Relaxed structures: P63/mmc Ti3AlC2(0001) on P-4m2 InGaSb2(100) [zincblende (110)]

11 cells of Ti3AlC2(0001) on 3 of InGaSb2(100), with [5-4-10] along [011]; the film is strained by −0.1% and −4.9% in the plane and +1.5% along its normal. The learned potential PET-MAD placed the film on the substrate, for up to three pairs of terminations. DFT then relaxed up to 6 Å on each side of the interface, with the rest of the substrate held and the rest of the film rigid, and the same atoms of each slab alone.

The interface (22 Al, 44 C, 15 Ga, 15 In, 30 Sb and 66 Ti atoms), relaxed in r2SCAN+rVV10:
192
Lattice="4.4447 6.3882 0 -8.8893 6.3882 0 0 0 53.76" pbc="T T F"
Sb -2.229 4.46 7.392
Sb 2.215 4.46 7.392
Sb -2.229 10.848 7.392
In -4.452 5.939 8.142
In -0.007 5.939 8.142
In -4.452 12.327 8.142
Sb 0.003 1.752 9.834
Ga -2.217 3.246 9.774
Ga 2.228 3.246 9.774
Sb -4.441 8.14 9.834
Sb 0.003 8.14 9.834
Ga -2.217 9.634 9.774
In 0 0 12.051
Sb -2.222 4.681 12.051
Sb 2.222 4.681 12.051
In -4.445 6.388 12.051
In 0 6.388 12.051
Sb -2.222 11.069 12.051
Sb 0 1.708 14.274
Ga -2.222 3.194 14.274
Ga 2.222 3.194 14.274
Sb -4.445 8.096 14.274
Sb 0 8.096 14.274
Ga -2.222 9.582 14.274
In 0 0 16.496
Sb -2.222 4.681 16.496
Sb 2.222 4.681 16.496
In -4.445 6.388 16.496
In 0 6.388 16.496
Sb -2.222 11.069 16.496
Sb 0 1.708 18.718
Ga -2.222 3.194 18.718
Ga 2.222 3.194 18.718
Sb -4.445 8.096 18.718
Sb 0 8.096 18.718
Ga -2.222 9.582 18.718
In 0 0 20.941
Sb -2.222 4.681 20.941
Sb 2.222 4.681 20.941
In -4.445 6.388 20.941
In 0 6.388 20.941
Sb -2.222 11.069 20.941
Sb 0.016 1.8 23.087
Ga -2.255 9.52 23.131
Ga -6.61 9.573 23.14
Ga -2.235 3.227 23.156
Sb -4.46 8.005 23.225
Sb 0.008 8.097 23.178
In -8.85 6.391 25.176
Sb 2.238 4.73 25.32
Sb -2.147 4.712 25.38
In -4.518 6.196 25.424
Sb -2.345 10.896 25.404
In 0.056 6.483 25.486
Sb -5.373 7.762 27.619
Sb -0.234 8.339 27.604
Sb -0.131 1.323 27.665
Ga -2.182 3.58 27.739
Ga -2.977 9.63 27.689
Ga -5.766 10.696 27.754
Ti -4.621 9.454 29.832
Ti -1.003 2.484 29.932
Ti -3.836 3.647 29.864
Ti 1.41 4.223 29.905
Ti -6.656 4.837 29.879
Ti -1.42 5.387 29.874
Ti 3.839 5.969 29.88
Ti -4.245 6.53 29.889
Ti 0.998 7.096 29.868
Ti -7.082 7.721 29.874
Ti -1.829 8.302 29.887
C -2.769 2.286 30.945
C -1.149 9.863 30.946
C -3.941 11.017 30.946
C 0.074 1.134 31.011
C -0.341 4.059 30.968
C -3.135 5.2 30.962
C 2.104 5.768 30.965
C -5.976 6.378 30.975
C -0.723 6.948 30.965
C -3.567 8.102 30.959
C -6.394 9.272 30.952
Ti 0.753 2.689 32.286
Ti -2.082 3.854 32.279
Ti -4.898 5.013 32.276
Ti 0.348 5.596 32.278
Ti -7.732 6.178 32.273
Ti -2.478 6.756 32.275
Ti 2.772 7.33 32.279
Ti -5.305 7.925 32.265
Ti -0.057 8.496 32.269
Ti -2.886 9.662 32.271
Ti -5.707 10.816 32.267
C -0.998 2.498 33.574
C -3.828 3.66 33.569
C 1.431 4.241 33.575
C -6.652 4.821 33.572
C -1.402 5.403 33.572
C 3.853 5.981 33.572
C -4.228 6.564 33.572
C 1.023 7.146 33.57
C -7.056 7.727 33.573
C -1.805 8.308 33.569
C -4.631 9.468 33.567
Ti 0.092 1.158 34.672
Ti -2.736 2.319 34.672
Ti -0.312 4.061 34.672
Ti -3.141 5.223 34.672
Ti 2.112 5.803 34.672
Ti -5.969 6.384 34.672
Ti -0.716 6.965 34.672
Ti -3.545 8.127 34.672
Ti -6.373 9.288 34.672
Ti -1.12 9.869 34.672
Ti -3.949 11.03 34.672
Al 0.776 2.714 36.972
Al -2.052 3.875 36.972
Al -4.881 5.037 36.972
Al 0.372 5.617 36.972
Al -7.709 6.198 36.972
Al -2.456 6.779 36.972
Al 2.796 7.36 36.972
Al -5.285 7.94 36.972
Al -0.032 8.521 36.972
Al -2.86 9.683 36.972
Al -5.689 10.844 36.972
Ti 0.092 1.158 39.27
Ti -2.736 2.32 39.27
Ti -0.312 4.062 39.27
Ti -3.141 5.223 39.27
Ti 2.112 5.804 39.27
Ti -5.969 6.385 39.27
Ti -0.716 6.966 39.27
Ti -3.545 8.127 39.27
Ti -6.373 9.289 39.27
Ti -1.12 9.869 39.27
Ti -3.949 11.031 39.27
C -0.994 2.504 40.381
C -3.822 3.666 40.381
C 1.431 4.247 40.381
C -6.651 4.827 40.381
C -1.398 5.408 40.381
C 3.855 5.989 40.381
C -4.226 6.569 40.381
C 1.027 7.15 40.381
C -7.054 7.731 40.381
C -1.802 8.312 40.381
C -4.63 9.473 40.381
Ti 0.752 2.693 41.684
Ti -2.076 3.855 41.684
Ti -4.905 5.016 41.684
Ti 0.348 5.597 41.684
Ti -7.733 6.178 41.684
Ti -2.48 6.759 41.684
Ti 2.772 7.339 41.684
Ti -5.309 7.92 41.684
Ti -0.056 8.501 41.684
Ti -2.885 9.662 41.684
Ti -5.713 10.824 41.684
C 0.078 1.14 42.982
C -2.75 2.302 42.982
C -0.326 4.044 42.982
C -3.154 5.206 42.982
C 2.098 5.786 42.982
C -5.983 6.367 42.982
C -0.73 6.948 42.982
C -3.558 8.109 42.982
C -6.387 9.271 42.982
C -1.134 9.852 42.982
C -3.962 11.013 42.982
Ti -1.007 2.488 44.096
Ti -3.836 3.65 44.096
Ti 1.417 4.23 44.096
Ti -6.664 4.811 44.096
Ti -1.411 5.392 44.096
Ti 3.841 5.973 44.096
Ti -4.24 6.553 44.096
Ti 1.013 7.134 44.096
Ti -7.068 7.715 44.096
Ti -1.815 8.296 44.096
Ti -4.644 9.457 44.096
Al 0.719 2.661 46.358
Al -2.109 3.823 46.358
Al -4.938 4.984 46.358
Al 0.315 5.565 46.358
Al -7.766 6.146 46.358
Al -2.514 6.727 46.358
Al 2.739 7.307 46.358
Al -5.342 7.888 46.358
Al -0.089 8.469 46.358
Al -2.917 9.63 46.358
Al -5.746 10.792 46.358

The strained slab of P63/mmc Ti3AlC2(0001) alone (22 Al, 44 C and 66 Ti atoms), relaxed in r2SCAN+rVV10:
132
Lattice="4.4447 6.3882 0 -8.8893 6.3882 0 0 0 30.24" pbc="T T F"
Ti -1.009 2.479 6.902
Ti -3.837 3.641 6.902
Ti 1.416 4.221 6.902
Ti -6.665 4.802 6.902
Ti -1.413 5.383 6.902
Ti 3.84 5.964 6.902
Ti -4.241 6.544 6.902
Ti 1.012 7.125 6.902
Ti -7.069 7.706 6.902
Ti -1.817 8.287 6.902
Ti -4.645 9.448 6.902
C 0.079 1.141 7.972
C -2.749 2.303 7.972
C -0.325 4.045 7.972
C -3.154 5.206 7.972
C 2.099 5.787 7.972
C -5.982 6.368 7.972
C -0.729 6.949 7.972
C -3.558 8.11 7.972
C -6.386 9.272 7.972
C -1.133 9.852 7.972
C -3.962 11.014 7.972
Ti 0.752 2.691 9.299
Ti -2.077 3.853 9.299
Ti -4.905 5.014 9.299
Ti 0.348 5.595 9.299
Ti -7.734 6.176 9.299
Ti -2.481 6.756 9.299
Ti 2.772 7.337 9.299
Ti -5.309 7.918 9.299
Ti -0.056 8.499 9.299
Ti -2.885 9.66 9.299
Ti -5.713 10.822 9.299
C -0.997 2.499 10.593
C -3.826 3.661 10.593
C 1.427 4.242 10.593
C -6.654 4.822 10.593
C -1.401 5.403 10.593
C 3.852 5.984 10.593
C -4.23 6.565 10.593
C 1.023 7.145 10.593
C -7.058 7.726 10.593
C -1.805 8.307 10.593
C -4.634 9.468 10.593
Ti 0.091 1.159 11.694
Ti -2.737 2.32 11.694
Ti -0.313 4.062 11.694
Ti -3.141 5.224 11.694
Ti 2.112 5.805 11.694
Ti -5.97 6.385 11.694
Ti -0.717 6.966 11.694
Ti -3.545 8.128 11.694
Ti -6.374 9.289 11.694
Ti -1.121 9.87 11.694
Ti -3.949 11.031 11.694
Al 0.776 2.715 13.993
Al -2.053 3.876 13.993
Al -4.881 5.038 13.993
Al 0.371 5.619 13.993
Al -7.71 6.199 13.993
Al -2.457 6.78 13.993
Al 2.796 7.361 13.993
Al -5.285 7.941 13.993
Al -0.033 8.522 13.993
Al -2.861 9.684 13.993
Al -5.689 10.845 13.993
Ti 0.091 1.159 16.291
Ti -2.737 2.321 16.291
Ti -0.313 4.063 16.291
Ti -3.141 5.224 16.291
Ti 2.112 5.805 16.291
Ti -5.97 6.386 16.291
Ti -0.717 6.967 16.291
Ti -3.545 8.128 16.291
Ti -6.374 9.29 16.291
Ti -1.121 9.87 16.291
Ti -3.949 11.032 16.291
C -0.994 2.505 17.402
C -3.823 3.667 17.402
C 1.43 4.248 17.402
C -6.651 4.828 17.402
C -1.398 5.409 17.402
C 3.854 5.99 17.402
C -4.227 6.571 17.402
C 1.026 7.151 17.402
C -7.055 7.732 17.402
C -1.802 8.313 17.402
C -4.631 9.474 17.402
Ti 0.751 2.695 18.705
Ti -2.077 3.856 18.705
Ti -4.905 5.017 18.705
Ti 0.347 5.598 18.705
Ti -7.734 6.179 18.705
Ti -2.481 6.76 18.705
Ti 2.772 7.34 18.705
Ti -5.309 7.921 18.705
Ti -0.057 8.502 18.705
Ti -2.885 9.663 18.705
Ti -5.714 10.825 18.705
C 0.078 1.141 20.003
C -2.751 2.303 20.003
C -0.326 4.045 20.003
C -3.155 5.207 20.003
C 2.098 5.788 20.003
C -5.983 6.368 20.003
C -0.73 6.949 20.003
C -3.559 8.11 20.003
C -6.387 9.272 20.003
C -1.135 9.853 20.003
C -3.963 11.014 20.003
Ti -1.008 2.489 21.117
Ti -3.836 3.651 21.117
Ti 1.416 4.231 21.117
Ti -6.665 4.812 21.117
Ti -1.412 5.393 21.117
Ti 3.841 5.974 21.117
Ti -4.24 6.554 21.117
Ti 1.012 7.135 21.117
Ti -7.069 7.716 21.117
Ti -1.816 8.297 21.117
Ti -4.644 9.458 21.117
Al 0.718 2.662 23.379
Al -2.11 3.824 23.379
Al -4.938 4.985 23.379
Al 0.314 5.566 23.379
Al -7.767 6.147 23.379
Al -2.514 6.728 23.379
Al 2.739 7.308 23.379
Al -5.343 7.889 23.379
Al -0.09 8.47 23.379
Al -2.918 9.631 23.379
Al -5.747 10.793 23.379

The interface (22 Al, 44 C, 15 Ga, 15 In, 30 Sb and 66 Ti atoms), relaxed in r2SCAN+rVV10:
192
Lattice="4.4447 6.3882 0 -8.8893 6.3882 0 0 0 53.76" pbc="T T F"
Sb -0.003 1.559 7.255
Sb -4.447 7.947 7.255
Sb -0.003 7.947 7.255
Ga -2.225 2.757 8.116
Ga -6.67 9.146 8.116
Ga -2.225 9.146 8.116
In 0.003 0.08 9.688
In -4.442 6.468 9.688
In 0.003 6.468 9.688
Sb -2.223 4.736 9.849
Sb 2.222 4.736 9.849
Sb -2.223 11.124 9.849
Sb 0 1.708 12.016
Ga -2.222 3.194 12.016
Ga 2.222 3.194 12.016
Sb -4.445 8.096 12.016
Sb 0 8.096 12.016
Ga -2.222 9.582 12.016
In 0 0 14.239
Sb -2.222 4.681 14.239
Sb 2.222 4.681 14.239
In -4.445 6.388 14.239
In 0 6.388 14.239
Sb -2.222 11.069 14.239
Sb 0 1.708 16.461
Ga -2.222 3.194 16.461
Ga 2.222 3.194 16.461
Sb -4.445 8.096 16.461
Sb 0 8.096 16.461
Ga -2.222 9.582 16.461
In 0 0 18.683
Sb -2.222 4.681 18.683
Sb 2.222 4.681 18.683
In -4.445 6.388 18.683
In 0 6.388 18.683
Sb -2.222 11.069 18.683
Sb 0 1.708 20.905
Ga -2.222 3.194 20.905
Ga 2.222 3.194 20.905
Sb -4.445 8.096 20.905
Sb 0 8.096 20.905
Ga -2.222 9.582 20.905
In 0.005 0.029 23.14
Sb 2.235 4.699 23.111
In -0.029 6.335 23.086
In -4.399 6.377 23.108
Sb -2.201 11.12 23.092
Sb -2.236 4.612 23.162
Sb -4.447 8.172 25.259
Ga -2.196 9.599 25.262
Sb 0.004 1.743 25.367
Ga -2.326 3.08 25.379
Ga 2.215 3.271 25.365
Sb -0.085 7.956 25.355
In 0.182 0.266 27.696
Sb -2.874 4.298 27.721
Sb 2.074 4.631 27.682
In -0.426 6.382 27.651
In -3.548 7.358 27.723
Sb -2.196 10.682 27.734
Ti 0.939 2.047 30.015
Ti -1.898 3.168 30.041
Ti -4.72 4.372 29.979
Ti 0.524 4.95 30.023
Ti -7.534 5.519 30.047
Ti -2.272 6.101 29.965
Ti 2.935 6.681 30.003
Ti -2.696 9.011 30.018
Ti -5.546 10.136 30.019
Ti -5.14 7.263 30.075
Ti 0.14 7.873 30.052
C -0.788 1.839 31.096
C -3.628 3.037 31.117
C 1.624 3.601 31.114
C -1.212 4.753 31.087
C -4.038 5.921 31.08
C 1.2 6.51 31.099
C -6.887 7.094 31.107
C -1.598 7.667 31.083
C -4.436 8.814 31.107
C -2.012 10.562 31.129
C -4.859 11.72 31.069
Ti 0.268 0.503 32.41
Ti -0.129 3.405 32.413
Ti -2.954 4.577 32.402
Ti 2.292 5.148 32.411
Ti -5.786 5.725 32.421
Ti -0.538 6.311 32.412
Ti -3.356 7.467 32.405
Ti 1.895 8.052 32.421
Ti -6.193 8.634 32.422
Ti -0.937 9.221 32.41
Ti -3.762 10.374 32.414
C 0.947 2.053 33.71
C -1.879 3.215 33.709
C -4.705 4.378 33.708
C 0.545 4.957 33.707
C -7.536 5.537 33.709
C -2.281 6.119 33.705
C 2.967 6.698 33.708
C -5.11 7.28 33.714
C 0.142 7.861 33.711
C -2.686 9.021 33.708
C -5.514 10.186 33.707
Ti -0.79 1.874 34.809
Ti -3.619 3.036 34.809
Ti 1.634 3.616 34.809
Ti -1.194 4.778 34.809
Ti -4.023 5.939 34.809
Ti 1.23 6.52 34.809
Ti -6.851 7.101 34.809
Ti -1.598 7.682 34.809
Ti -4.427 8.843 34.809
Ti -2.003 10.585 34.809
Ti -4.831 11.747 34.809
Al 0.298 0.527 37.108
Al -0.106 3.43 37.108
Al -2.934 4.592 37.108
Al 2.318 5.173 37.108
Al -5.763 5.753 37.108
Al -0.51 6.334 37.108
Al -3.339 7.496 37.108
Al 1.914 8.076 37.108
Al -6.167 8.657 37.108
Al -0.914 9.238 37.108
Al -3.743 10.399 37.108
Ti -0.79 1.875 39.407
Ti -3.619 3.036 39.407
Ti 1.634 3.617 39.407
Ti -1.194 4.779 39.407
Ti -4.023 5.94 39.407
Ti 1.23 6.521 39.407
Ti -6.851 7.101 39.407
Ti -1.599 7.682 39.407
Ti -4.427 8.844 39.407
Ti -2.003 10.586 39.407
Ti -4.831 11.748 39.407
C 0.952 2.059 40.518
C -1.876 3.221 40.518
C -4.704 4.382 40.518
C 0.549 4.963 40.518
C -7.533 5.544 40.518
C -2.28 6.125 40.518
C 2.973 6.705 40.518
C -5.108 7.286 40.518
C 0.144 7.867 40.518
C -2.684 9.028 40.518
C -5.512 10.19 40.518
Ti 0.274 0.506 41.821
Ti -0.13 3.41 41.821
Ti -2.959 4.572 41.821
Ti 2.294 5.152 41.821
Ti -5.787 5.733 41.821
Ti -0.534 6.314 41.821
Ti -3.363 7.475 41.821
Ti 1.89 8.056 41.821
Ti -6.191 8.637 41.821
Ti -0.939 9.217 41.821
Ti -3.767 10.379 41.821
C -0.804 1.857 43.119
C -3.632 3.018 43.119
C 1.62 3.599 43.119
C -1.208 4.761 43.119
C -4.037 5.922 43.119
C 1.216 6.503 43.119
C -6.865 7.084 43.119
C -1.612 7.665 43.119
C -4.441 8.826 43.119
C -2.016 10.568 43.119
C -4.845 11.73 43.119
Ti 0.939 2.043 44.233
Ti -1.89 3.205 44.233
Ti -4.718 4.366 44.233
Ti 0.535 4.947 44.233
Ti -7.546 5.528 44.233
Ti -2.294 6.109 44.233
Ti 2.959 6.689 44.233
Ti -5.122 7.27 44.233
Ti 0.131 7.851 44.233
Ti -2.698 9.012 44.233
Ti -5.526 10.174 44.233
Al 0.241 0.474 46.494
Al -0.163 3.378 46.494
Al -2.992 4.54 46.494
Al 2.261 5.12 46.494
Al -5.82 5.701 46.494
Al -0.567 6.282 46.494
Al -3.396 7.443 46.494
Al 1.857 8.024 46.494
Al -6.224 8.605 46.494
Al -0.971 9.186 46.494
Al -3.8 10.347 46.494
